Relaxed structures from a DFT study of these cases:
- HfCl4 adsorbed on a full inhibitor layer of trimethoxy(propyl)silane (bound by Si(nPr)(OMe)3 → SiC5H13O2* + CH3O*; 1.7 per nm²) on bare TiN(100)
- the reaction HfCl4 → HfCl3* + Cl* at a full inhibitor layer of trimethoxy(propyl)silane (bound by Si(nPr)(OMe)3 → SiC5H13O2* + CH3O*; 1.7 per nm²) on bare TiN(100)
- the reaction [CH3O]* + HfCl4 → Cl* + [CH3O]HfCl3 at a full inhibitor layer of trimethoxy(propyl)silane (bound by Si(nPr)(OMe)3 → SiC5H13O2* + CH3O*; 1.7 per nm²) on bare TiN(100)
- HfCl4 adsorbed on a full inhibitor layer of trimethoxy(propyl)silane (bound by Si(nPr)(OMe)3 → SiC5H13O2* + CH3O*; 1.7 per nm²), less one molecule per cell, on bare TiN(100)
- the reaction [CH3O]* + HfCl4 → Cl* + [CH3O]HfCl3* at a full inhibitor layer of trimethoxy(propyl)silane (bound by Si(nPr)(OMe)3 → SiC5H13O2* + CH3O*; 1.7 per nm²), less one molecule per cell, on bare TiN(100)

They can include metastable forms and reference structures, such as a clean host or a free molecule. Learned potentials proposed many of the starting structures, and made any amorphous part.

A slab (C18Cl4H48HfN80O9Si3Ti80), relaxed in r2SCAN+rVV10 with the first 80 atoms held:
243
Lattice="13.3585 0 0 0 13.3585 0 0 0 27.5" pbc="T T F"
N 0 0 6
N 6.679 0 6
Ti 4.676 0.668 6
Ti 11.355 0.668 6
N 2.672 1.336 6
N 9.351 1.336 6
Ti 0.668 2.004 6
Ti 7.347 2.004 6
N 5.343 2.672 6
N 12.023 2.672 6
Ti 3.34 3.34 6
Ti 10.019 3.34 6
N 1.336 4.008 6
N 8.015 4.008 6
Ti 6.011 4.676 6
Ti 12.691 4.676 6
N 4.008 5.343 6
N 10.687 5.343 6
Ti 2.004 6.011 6
Ti 8.683 6.011 6
N 0 6.679 6
N 6.679 6.679 6
Ti 4.676 7.347 6
Ti 11.355 7.347 6
N 2.672 8.015 6
N 9.351 8.015 6
Ti 0.668 8.683 6
Ti 7.347 8.683 6
N 5.343 9.351 6
N 12.023 9.351 6
Ti 3.34 10.019 6
Ti 10.019 10.019 6
N 1.336 10.687 6
N 8.015 10.687 6
Ti 6.011 11.355 6
Ti 12.691 11.355 6
N 4.008 12.023 6
N 10.687 12.023 6
Ti 2.004 12.691 6
Ti 8.683 12.691 6
Ti 0 0 8.112
Ti 6.679 0 8.112
N 4.676 0.668 8.112
N 11.355 0.668 8.112
Ti 2.672 1.336 8.112
Ti 9.351 1.336 8.112
N 0.668 2.004 8.112
N 7.347 2.004 8.112
Ti 5.343 2.672 8.112
Ti 12.023 2.672 8.112
N 3.34 3.34 8.112
N 10.019 3.34 8.112
Ti 1.336 4.008 8.112
Ti 8.015 4.008 8.112
N 6.011 4.676 8.112
N 12.691 4.676 8.112
Ti 4.008 5.343 8.112
Ti 10.687 5.343 8.112
N 2.004 6.011 8.112
N 8.683 6.011 8.112
Ti 0 6.679 8.112
Ti 6.679 6.679 8.112
N 4.676 7.347 8.112
N 11.355 7.347 8.112
Ti 2.672 8.015 8.112
Ti 9.351 8.015 8.112
N 0.668 8.683 8.112
N 7.347 8.683 8.112
Ti 5.343 9.351 8.112
Ti 12.023 9.351 8.112
N 3.34 10.019 8.112
N 10.019 10.019 8.112
Ti 1.336 10.687 8.112
Ti 8.015 10.687 8.112
N 6.011 11.355 8.112
N 12.691 11.355 8.112
Ti 4.008 12.023 8.112
Ti 10.687 12.023 8.112
N 2.004 12.691 8.112
N 8.683 12.691 8.112
Ti 11.355 7.363 10.126
N 6.678 0.001 10.235
Ti 4.649 0.702 10.224
Ti 11.34 0.65 10.206
N 9.342 1.332 10.233
Ti 0.704 1.999 10.191
Ti 7.337 1.989 10.182
N 5.347 2.675 10.244
N 12.034 2.668 10.227
Ti 3.349 3.333 10.217
Ti 10.018 3.348 10.217
N 1.332 4.014 10.223
N 8.001 4.007 10.238
Ti 5.967 4.668 10.209
Ti 12.675 4.705 10.212
N 10.691 5.359 10.232
Ti 2.023 6.025 10.233
Ti 8.711 6.031 10.23
N 6.681 6.682 10.236
N 13.355 6.673 10.247
Ti 4.666 7.352 10.21
Ti 0.65 8.654 10.235
Ti 7.373 8.705 10.227
Ti 3.343 10.003 10.207
N 1.337 10.687 10.233
Ti 12.661 11.323 10.2
Ti 6.029 11.359 10.229
N 4.009 12.022 10.231
Ti 2.011 12.717 10.196
Ti 8.695 12.658 10.207
N 13.354 13.354 10.219
N 2.669 1.344 10.261
N 4.001 5.347 10.259
N 2.671 8.018 10.252
N 9.371 8.016 10.281
N 12.014 9.336 10.264
N 5.352 9.352 10.252
N 8.036 10.68 10.263
N 10.683 12.008 10.252
Ti 10.037 9.993 10.457
Ti 13.351 0.004 12.193
Ti 9.433 1.325 12.21
Ti 12.035 2.672 12.194
Ti 1.348 4.007 12.203
Ti 8.032 4.08 12.204
Ti 10.664 5.252 12.239
Ti 6.658 6.649 12.212
Ti 1.277 10.724 12.202
Ti 4.006 12.121 12.195
N 4.658 0.679 12.334
N 0.651 2.006 12.334
Ti 5.204 2.721 12.286
N 3.314 3.348 12.335
N 12.683 4.642 12.334
N 6.013 4.676 12.315
Ti 0.05 6.635 12.307
N 4.684 7.365 12.309
Ti 2.622 7.922 12.3
N 0.697 8.668 12.313
Ti 5.479 9.346 12.294
N 5.996 11.365 12.339
N 12.707 11.388 12.273
N 1.991 12.69 12.33
N 8.693 12.724 12.314
Ti 6.673 13.253 12.265
N 11.364 0.689 12.358
N 10.021 3.331 12.374
N 1.994 5.996 12.375
N 8.664 5.979 12.359
Ti 9.235 7.968 12.398
N 7.341 8.669 12.355
Ti 12.14 9.412 12.358
Ti 8.025 10.729 12.37
Ti 10.698 12.054 12.378
Ti 2.614 1.318 12.541
Ti 4.009 5.379 12.494
N 10.073 9.975 12.628
N 7.391 2.037 12.695
N 3.329 10.083 12.656
N 11.365 7.26 13.023
Si 7.024 1.821 14.343
Si 3.459 9.846 14.34
O 6.639 0.201 14.433
O 2.543 1.325 14.414
O 4.15 5.46 14.385
O 5.594 2.643 14.533
O 2.725 8.376 14.543
O 10.723 12.01 14.46
H 9.784 5.184 14.621
O 13.306 6.387 14.565
Si 11.648 6.735 14.622
H 5.698 6.799 14.641
O 5.088 9.586 14.561
H 1.621 5.222 14.766
Hf 10.287 10.016 14.814
Cl 12.872 10.035 14.807
H 0.67 2.046 14.905
H 0.07 4.337 14.912
H 11.26 4.274 14.891
Cl 8.799 7.848 14.916
Cl 7.972 10.937 14.858
H 4.644 0.123 14.993
H 11.077 0.596 15.027
H 6.095 5.103 14.995
H 5.56 11.941 15.023
H 2.931 12.128 15.001
H 12.501 12.884 15.042
C 5.297 5.858 15.057
H 9.241 2.421 15.183
C 10.729 5.189 15.184
C 0.6 5.262 15.154
C 5.597 13.006 15.24
C 1.531 1.516 15.344
C 11.423 12.94 15.255
H 4.092 3.579 15.545
H 1.698 11.023 15.507
C 2.787 11.153 15.487
H 6.545 8.555 15.582
H 1.162 0.558 15.737
C 8.269 2.228 15.661
C 4.855 2.833 15.749
C 2.349 7.806 15.8
O 11.439 7.921 15.766
C 5.636 9.104 15.803
H 2.767 6.802 15.851
H 1.264 7.781 15.855
H 4.385 1.901 16.057
H 7.985 3.184 16.121
H 5.092 6.047 16.121
H 1.891 2.106 16.201
H 0.646 5.367 16.24
H 8.662 0.185 16.259
H 4.922 8.451 16.306
H 11.268 12.721 16.314
H 5.832 13.146 16.298
H 5.891 9.946 16.443
H 5.53 3.194 16.53
H 2.734 8.409 16.624
C 8.425 1.14 16.737
C 10.359 5.102 16.68
H 9.49 4.449 16.781
C 3.307 11.23 16.932
H 4.395 11.319 16.941
H 10.035 6.084 17.033
H 12.872 7.128 17.048
C 12.129 7.926 17.019
H 12.629 8.885 17.141
H 7.467 0.99 17.247
H 11.82 3.584 17.195
Cl 10.236 10.458 17.23
H 2.981 13.35 17.217
H 10.456 1.638 17.289
H 3.08 10.303 17.467
C 11.464 4.547 17.568
H 12.324 5.213 17.629
H 1.618 12.348 17.709
C 2.709 12.406 17.694
C 9.488 1.482 17.77
H 11.407 7.792 17.824
H 9.237 2.397 18.311
H 9.603 0.674 18.495
H 11.102 4.393 18.587
H 3.062 12.431 18.727

A slab (C18Cl4H48HfN80O9Si3Ti80), relaxed in r2SCAN+rVV10 with the first 80 atoms held:
243
Lattice="13.3585 0 0 0 13.3585 0 0 0 27.5" pbc="T T F"
N 0 0 6
N 6.679 0 6
Ti 4.676 0.668 6
Ti 11.355 0.668 6
N 2.672 1.336 6
N 9.351 1.336 6
Ti 0.668 2.004 6
Ti 7.347 2.004 6
N 5.343 2.672 6
N 12.023 2.672 6
Ti 3.34 3.34 6
Ti 10.019 3.34 6
N 1.336 4.008 6
N 8.015 4.008 6
Ti 6.011 4.676 6
Ti 12.691 4.676 6
N 4.008 5.343 6
N 10.687 5.343 6
Ti 2.004 6.011 6
Ti 8.683 6.011 6
N 0 6.679 6
N 6.679 6.679 6
Ti 4.676 7.347 6
Ti 11.355 7.347 6
N 2.672 8.015 6
N 9.351 8.015 6
Ti 0.668 8.683 6
Ti 7.347 8.683 6
N 5.343 9.351 6
N 12.023 9.351 6
Ti 3.34 10.019 6
Ti 10.019 10.019 6
N 1.336 10.687 6
N 8.015 10.687 6
Ti 6.011 11.355 6
Ti 12.691 11.355 6
N 4.008 12.023 6
N 10.687 12.023 6
Ti 2.004 12.691 6
Ti 8.683 12.691 6
Ti 0 0 8.112
Ti 6.679 0 8.112
N 4.676 0.668 8.112
N 11.355 0.668 8.112
Ti 2.672 1.336 8.112
Ti 9.351 1.336 8.112
N 0.668 2.004 8.112
N 7.347 2.004 8.112
Ti 5.343 2.672 8.112
Ti 12.023 2.672 8.112
N 3.34 3.34 8.112
N 10.019 3.34 8.112
Ti 1.336 4.008 8.112
Ti 8.015 4.008 8.112
N 6.011 4.676 8.112
N 12.691 4.676 8.112
Ti 4.008 5.343 8.112
Ti 10.687 5.343 8.112
N 2.004 6.011 8.112
N 8.683 6.011 8.112
Ti 0 6.679 8.112
Ti 6.679 6.679 8.112
N 4.676 7.347 8.112
N 11.355 7.347 8.112
Ti 2.672 8.015 8.112
Ti 9.351 8.015 8.112
N 0.668 8.683 8.112
N 7.347 8.683 8.112
Ti 5.343 9.351 8.112
Ti 12.023 9.351 8.112
N 3.34 10.019 8.112
N 10.019 10.019 8.112
Ti 1.336 10.687 8.112
Ti 8.015 10.687 8.112
N 6.011 11.355 8.112
N 12.691 11.355 8.112
Ti 4.008 12.023 8.112
Ti 10.687 12.023 8.112
N 2.004 12.691 8.112
N 8.683 12.691 8.112
N 6.683 0.004 10.244
Ti 11.345 0.644 10.203
Ti 4.659 0.694 10.233
N 9.348 1.335 10.226
Ti 0.698 1.992 10.2
Ti 7.34 1.996 10.209
N 5.345 2.674 10.247
N 12.038 2.663 10.233
Ti 3.347 3.33 10.221
Ti 10.019 3.33 10.225
N 1.337 4.008 10.23
N 8.001 4.001 10.232
Ti 5.971 4.67 10.211
Ti 12.691 4.694 10.218
N 10.689 5.346 10.227
Ti 2.022 6.023 10.236
Ti 8.69 6.003 10.219
N 0.006 6.673 10.23
N 6.673 6.676 10.227
Ti 4.656 7.348 10.216
Ti 11.364 7.351 10.208
N 2.668 8.02 10.247
N 9.354 8.02 10.237
Ti 0.657 8.666 10.246
Ti 7.333 8.691 10.223
N 12.021 9.346 10.25
N 5.34 9.354 10.234
Ti 3.344 10.005 10.202
Ti 10.043 10.038 10.206
N 1.336 10.689 10.238
N 8.022 10.689 10.228
Ti 12.67 11.343 10.229
Ti 6.008 11.371 10.236
N 4.006 12.023 10.231
Ti 2.018 12.711 10.208
Ti 8.708 12.691 10.211
N 0.001 13.355 10.232
N 2.67 1.341 10.265
N 4.002 5.343 10.262
N 10.69 12.023 10.259
Ti 9.457 1.316 12.216
Ti 12.046 2.682 12.209
Ti 1.354 4.005 12.215
Ti 8.039 4.097 12.207
Ti 10.656 5.243 12.206
Ti 6.663 6.66 12.208
Ti 9.243 8.025 12.216
Ti 1.263 10.71 12.213
Ti 8.046 10.701 12.21
Ti 4.014 12.121 12.205
Ti 13.344 13.351 12.22
N 0.652 2.004 12.338
Ti 5.211 2.719 12.287
N 3.322 3.346 12.34
N 6.024 4.677 12.32
Ti 0.086 6.633 12.27
N 4.68 7.364 12.308
Ti 2.625 7.918 12.291
Ti 5.491 9.343 12.276
Ti 12.037 9.458 12.293
N 10.008 10.005 12.324
N 1.998 12.685 12.35
N 8.69 12.698 12.324
Ti 6.676 13.241 12.275
N 4.674 0.673 12.359
N 11.371 0.681 12.353
N 10.023 3.327 12.394
N 12.684 4.655 12.368
N 2 5.992 12.403
N 8.679 6.007 12.393
N 0.652 8.691 12.355
N 7.364 8.68 12.406
N 6.017 11.356 12.386
N 12.7 11.367 12.39
Ti 2.624 1.316 12.524
Ti 4.011 5.38 12.494
Ti 10.681 12.015 12.517
N 7.394 2.029 12.644
N 11.303 7.307 12.64
N 3.328 10.062 12.64
Si 7.106 1.881 14.309
Si 11.592 7.348 14.311
Si 3.512 9.826 14.31
O 2.583 1.434 14.413
O 4.187 5.474 14.398
O 10.576 11.954 14.404
O 6.834 0.241 14.503
H 9.766 0.962 14.533
O 13.126 6.706 14.527
O 5.131 9.48 14.491
O 5.666 2.651 14.557
H 5.677 6.883 14.63
O 2.68 8.418 14.563
O 11.727 8.972 14.596
H 0.905 10.785 14.713
H 8.501 7.049 14.805
H 2.189 3.406 14.875
H 8.579 11.951 14.938
H 3.196 12.152 14.946
H 0.797 2.296 15.007
H 11.176 2.972 15.03
H 6.151 5.203 14.992
H 9.393 10.36 14.972
H 8.762 3.46 15.072
H 12.855 4.713 15.082
C 5.319 5.924 15.055
H 4.9 0.117 15.247
C 1.886 2.38 15.155
H 1.154 5.349 15.156
C 9.532 11.441 15.16
H 1.081 13.236 15.235
H 10.371 5.469 15.322
C 0.106 5.581 15.342
H 6.964 9.912 15.308
H 5.868 11.982 15.272
C 2.939 11.196 15.424
C 5.892 13.057 15.432
C 9.649 1.519 15.476
C 8.445 2.477 15.452
C 10.464 6.541 15.555
C 6.003 9.492 15.611
C 1.416 11.15 15.621
H 4.304 3.691 15.662
H 2.87 6.718 15.689
C 9.069 7.148 15.739
H 11.795 1.483 15.769
C 10.972 2.2 15.783
C 4.997 2.868 15.809
C 2.584 7.76 15.828
H 12.039 10.586 15.801
H 9.149 8.222 15.94
C 11.95 9.508 15.901
H 6.156 8.476 15.978
C 0.823 12.498 15.998
H 4.451 1.973 16.098
H 5.119 6.107 16.123
H 13.094 12.451 16.092
H 9.456 0.722 16.2
H 2.087 2.265 16.229
H 1.554 7.83 16.184
H 9.726 11.562 16.236
H 12.861 9.086 16.332
H 13.332 5.828 16.398
H 5.582 10.107 16.412
H 1.188 10.399 16.381
H 3.444 11.206 16.396
H 8.08 2.656 16.47
H 10.997 6.571 16.517
H 11.1 9.278 16.55
H 6.207 13.262 16.459
H 5.729 3.131 16.577
H 3.251 8.225 16.561
H 8.185 5.405 16.675
H 10.954 2.689 16.761
C 8.307 6.474 16.873
H 1.24 12.853 16.945
H 7.314 6.903 17.013
H 8.847 6.579 17.818
Cl 8.14 9.994 18.232
Cl 5.044 7.904 18.914
Cl 4.824 11.696 18.856
Hf 6.157 9.878 19.443
Cl 6.624 9.931 21.705

A slab (C18Cl4H48HfN80O9Si3Ti80), relaxed in r2SCAN+rVV10 with the first 80 atoms held:
243
Lattice="13.3585 0 0 0 13.3585 0 0 0 27.5" pbc="T T F"
N 0 0 6
N 6.679 0 6
Ti 4.676 0.668 6
Ti 11.355 0.668 6
N 2.672 1.336 6
N 9.351 1.336 6
Ti 0.668 2.004 6
Ti 7.347 2.004 6
N 5.343 2.672 6
N 12.023 2.672 6
Ti 3.34 3.34 6
Ti 10.019 3.34 6
N 1.336 4.008 6
N 8.015 4.008 6
Ti 6.011 4.676 6
Ti 12.691 4.676 6
N 4.008 5.343 6
N 10.687 5.343 6
Ti 2.004 6.011 6
Ti 8.683 6.011 6
N 0 6.679 6
N 6.679 6.679 6
Ti 4.676 7.347 6
Ti 11.355 7.347 6
N 2.672 8.015 6
N 9.351 8.015 6
Ti 0.668 8.683 6
Ti 7.347 8.683 6
N 5.343 9.351 6
N 12.023 9.351 6
Ti 3.34 10.019 6
Ti 10.019 10.019 6
N 1.336 10.687 6
N 8.015 10.687 6
Ti 6.011 11.355 6
Ti 12.691 11.355 6
N 4.008 12.023 6
N 10.687 12.023 6
Ti 2.004 12.691 6
Ti 8.683 12.691 6
Ti 0 0 8.112
Ti 6.679 0 8.112
N 4.676 0.668 8.112
N 11.355 0.668 8.112
Ti 2.672 1.336 8.112
Ti 9.351 1.336 8.112
N 0.668 2.004 8.112
N 7.347 2.004 8.112
Ti 5.343 2.672 8.112
Ti 12.023 2.672 8.112
N 3.34 3.34 8.112
N 10.019 3.34 8.112
Ti 1.336 4.008 8.112
Ti 8.015 4.008 8.112
N 6.011 4.676 8.112
N 12.691 4.676 8.112
Ti 4.008 5.343 8.112
Ti 10.687 5.343 8.112
N 2.004 6.011 8.112
N 8.683 6.011 8.112
Ti 0 6.679 8.112
Ti 6.679 6.679 8.112
N 4.676 7.347 8.112
N 11.355 7.347 8.112
Ti 2.672 8.015 8.112
Ti 9.351 8.015 8.112
N 0.668 8.683 8.112
N 7.347 8.683 8.112
Ti 5.343 9.351 8.112
Ti 12.023 9.351 8.112
N 3.34 10.019 8.112
N 10.019 10.019 8.112
Ti 1.336 10.687 8.112
Ti 8.015 10.687 8.112
N 6.011 11.355 8.112
N 12.691 11.355 8.112
Ti 4.008 12.023 8.112
Ti 10.687 12.023 8.112
N 2.004 12.691 8.112
N 8.683 12.691 8.112
N 6.683 0.001 10.243
Ti 11.343 0.643 10.201
Ti 4.659 0.693 10.23
N 9.347 1.335 10.225
Ti 0.699 1.994 10.197
Ti 7.339 1.994 10.206
N 5.345 2.673 10.245
N 12.037 2.663 10.232
Ti 3.347 3.329 10.221
Ti 10.018 3.331 10.224
N 1.337 4.01 10.23
N 8.001 4.002 10.232
Ti 5.971 4.669 10.21
Ti 12.69 4.695 10.216
N 10.689 5.348 10.229
Ti 2.024 6.027 10.239
Ti 8.69 6.005 10.219
N 0.008 6.675 10.231
N 6.672 6.677 10.228
Ti 4.655 7.352 10.221
Ti 11.367 7.353 10.201
N 9.354 8.021 10.24
Ti 7.33 8.691 10.225
N 5.335 9.354 10.245
Ti 3.344 10.002 10.156
Ti 10.044 10.037 10.208
N 1.34 10.688 10.245
N 8.022 10.688 10.23
Ti 12.671 11.341 10.229
Ti 6.008 11.365 10.238
N 4.006 12.018 10.237
Ti 2.02 12.711 10.202
Ti 8.708 12.69 10.212
N 0.001 13.355 10.227
N 2.671 1.34 10.262
N 4.002 5.343 10.264
N 2.669 8.024 10.253
Ti 0.662 8.668 10.251
N 12.023 9.346 10.251
N 10.691 12.022 10.259
Ti 9.456 1.318 12.216
Ti 12.045 2.684 12.206
Ti 1.353 4.004 12.214
Ti 8.039 4.096 12.207
Ti 10.657 5.246 12.207
Ti 6.663 6.661 12.21
Ti 9.243 8.025 12.22
Ti 1.276 10.712 12.225
Ti 8.045 10.701 12.213
Ti 4.015 12.108 12.211
Ti 13.342 13.354 12.209
N 11.371 0.683 12.349
N 0.651 2.005 12.335
Ti 5.208 2.715 12.285
N 3.318 3.339 12.345
N 6.026 4.673 12.314
Ti 0.086 6.632 12.271
N 4.68 7.365 12.315
Ti 2.627 7.916 12.309
Ti 5.488 9.344 12.298
Ti 12.046 9.462 12.298
N 10.011 10.005 12.329
N 1.999 12.692 12.315
N 8.691 12.697 12.326
Ti 6.675 13.237 12.273
N 4.671 0.666 12.355
N 10.023 3.328 12.391
N 12.684 4.656 12.367
N 2.002 5.993 12.406
N 8.678 6.008 12.395
N 0.656 8.691 12.36
N 7.361 8.68 12.408
N 6.018 11.352 12.391
N 12.708 11.368 12.392
Ti 2.621 1.307 12.523
Ti 4.014 5.376 12.488
Ti 10.681 12.015 12.519
N 7.39 2.026 12.643
N 11.299 7.308 12.658
N 3.311 10.102 12.768
Si 7.088 1.872 14.306
Si 11.613 7.373 14.324
O 2.549 1.345 14.415
O 4.21 5.433 14.389
Si 3.518 9.756 14.413
O 10.59 11.971 14.406
O 6.809 0.231 14.496
H 9.776 1.018 14.493
O 5.643 2.639 14.542
O 13.136 6.7 14.535
O 5.151 9.435 14.529
H 5.711 6.829 14.638
O 2.707 8.313 14.561
O 11.788 9.001 14.572
H 1.835 12.38 14.689
H 8.533 7.119 14.843
H 0.935 10.887 14.928
H 4.818 0 15.039
H 11.145 3.033 15.04
H 2.042 3.269 14.963
H 6.167 5.14 14.99
H 9.439 10.369 15.013
H 8.603 11.948 14.976
H 0.722 2.077 15.05
H 8.707 3.472 15.09
H 12.765 4.716 15.073
H 1.098 5.253 15.105
C 5.342 5.869 15.052
C 1.804 2.216 15.199
C 9.567 11.453 15.187
C 0.072 5.545 15.325
H 10.395 5.514 15.341
H 5.903 11.969 15.33
H 6.958 9.952 15.357
C 1.625 11.593 15.416
C 5.815 13.052 15.372
C 9.641 1.546 15.451
C 8.417 2.473 15.452
H 4.259 3.645 15.648
H 2.778 6.537 15.571
C 10.493 6.583 15.584
C 6.033 9.446 15.643
H 12.112 10.681 15.674
H 11.781 1.549 15.776
C 10.944 2.251 15.782
C 4.939 2.808 15.781
C 9.101 7.19 15.78
C 2.606 7.589 15.788
C 12.153 9.603 15.814
C 2.941 10.887 15.771
H 6.272 8.424 15.938
H 4.375 1.908 16.011
H 9.187 8.258 16.009
H 3.692 11.632 16.043
H 9.465 0.726 16.15
H 5.138 6.047 16.12
H 13.162 9.294 16.103
H 1.615 7.746 16.218
H 2.019 2.069 16.267
H 9.779 11.59 16.257
H 0.005 12.714 16.324
H 5.985 0.035 16.397
H 13.344 5.783 16.388
H 8.053 2.619 16.476
H 11.031 6.601 16.543
H 3.365 7.929 16.5
H 5.58 9.967 16.49
H 5.651 3.028 16.582
H 11.443 9.312 16.594
C 0.931 12.214 16.619
H 8.214 5.421 16.662
H 2.803 10.274 16.673
H 10.899 2.729 16.765
C 8.337 6.482 16.893
H 7.344 6.908 17.044
H 1.581 12.956 17.086
H 0.686 11.464 17.376
H 8.875 6.558 17.841
Cl 8.196 9.873 18.295
Cl 8.082 0.314 18.569
Cl 4.904 11.66 18.823
Hf 7.171 11.68 19.347
Cl 7.451 11.519 21.636
